Relaxed structures from a DFT study of SiH3(NEt2) adsorbed on bare C54-TiSi2(001)

They can include metastable forms and reference structures, such as a clean host or a free molecule. Learned potentials proposed many of the starting structures, and made any amorphous part.

A slab (64 Si and 32 Ti atoms), relaxed in optB88-vdW with the first 48 atoms held:
96
Lattice="12.6778 0 0 -1.7814 12.6219 0 0 0 27.2808" pbc="T T F"
Si 5.014 0.257 5.052
Ti 2.265 0.789 5.052
Si 12.195 1.321 5.052
Si 9.545 1.835 5.052
Ti 6.797 2.366 5.052
Si 4.05 2.899 5.052
Si 1.398 3.412 5.052
Ti 11.329 3.945 5.052
Si 8.581 4.476 5.052
Si 5.93 4.99 5.052
Ti 3.183 5.522 5.052
Si 0.434 6.054 5.052
Si 10.462 6.568 5.052
Ti 7.714 7.1 5.052
Si 4.966 7.632 5.052
Si 2.316 8.146 5.052
Ti -0.433 8.677 5.052
Si 9.498 9.21 5.052
Si 6.847 9.723 5.052
Ti 4.099 10.256 5.052
Si 1.351 10.787 5.052
Si -1.299 11.3 5.052
Ti 8.631 11.833 5.052
Si 5.883 12.365 5.052
Ti 0 0 7.201
Si 9.93 0.532 7.201
Si 7.279 1.046 7.201
Ti 4.532 1.578 7.201
Si 1.783 2.11 7.201
Si 11.811 2.623 7.201
Ti 9.063 3.156 7.201
Si 6.315 3.688 7.201
Si 3.665 4.201 7.201
Ti 0.916 4.733 7.201
Si 10.847 5.265 7.201
Si 8.196 5.779 7.201
Ti 5.448 6.311 7.201
Si 2.701 6.843 7.201
Si 0.049 7.357 7.201
Ti 9.98 7.889 7.201
Si 7.231 8.421 7.201
Si 4.581 8.934 7.201
Ti 1.834 9.466 7.201
Si -0.914 9.999 7.201
Si 9.113 10.512 7.201
Ti 6.364 11.045 7.201
Si 3.617 11.576 7.201
Si 0.966 12.089 7.201
Si 3.594 0.556 9.341
Si 9.967 4.226 9.337
Si 4.635 5.189 9.323
Si 1.738 5.817 9.328
Ti 11.77 6.318 9.335
Si 0.909 8.429 9.336
Ti 8.161 9.462 9.333
Si 2.788 10.479 9.343
Si 10.004 11.537 9.347
Ti 4.585 12.605 9.319
Si 0.928 1.075 9.371
Ti 10.884 1.569 9.432
Si 8.168 2.08 9.359
Si 5.499 2.532 9.379
Si -0.014 3.756 9.434
Si 8.997 6.908 9.362
Si 6.357 7.382 9.397
Ti 3.659 7.87 9.411
Si 10.915 8.872 9.354
Si 5.44 10.027 9.389
Ti 0.031 11.055 9.418
Si 7.33 12.033 9.383
Ti 2.727 3.169 9.469
Ti 7.249 4.732 9.459
Si 3.285 5.706 11.236
Ti 9.326 5.542 11.426
Ti 10.599 10.182 11.444
Ti 2.282 11.795 11.432
Ti 8.699 0.734 11.472
Si 3.429 1.643 11.548
Ti 0.336 2.382 11.498
Si 7.865 3.202 11.51
Si 10.389 3.169 11.495
Ti 5.081 3.833 11.504
Si 6.286 6.214 11.525
Ti 1.203 7.123 11.476
Ti 6.005 8.815 11.532
Si 3.191 9.318 11.481
Si 0.669 9.623 11.475
Si -0.516 12.547 11.523
Si 9.593 12.595 11.511
Si 5.972 1.186 11.577
Si 11.135 7.466 11.56
Si 8.667 8.207 11.559
Si 7.904 10.625 11.629
Si 4.987 11.427 11.564
Si -0.593 5.158 11.681
Si 2.466 3.667 12.238
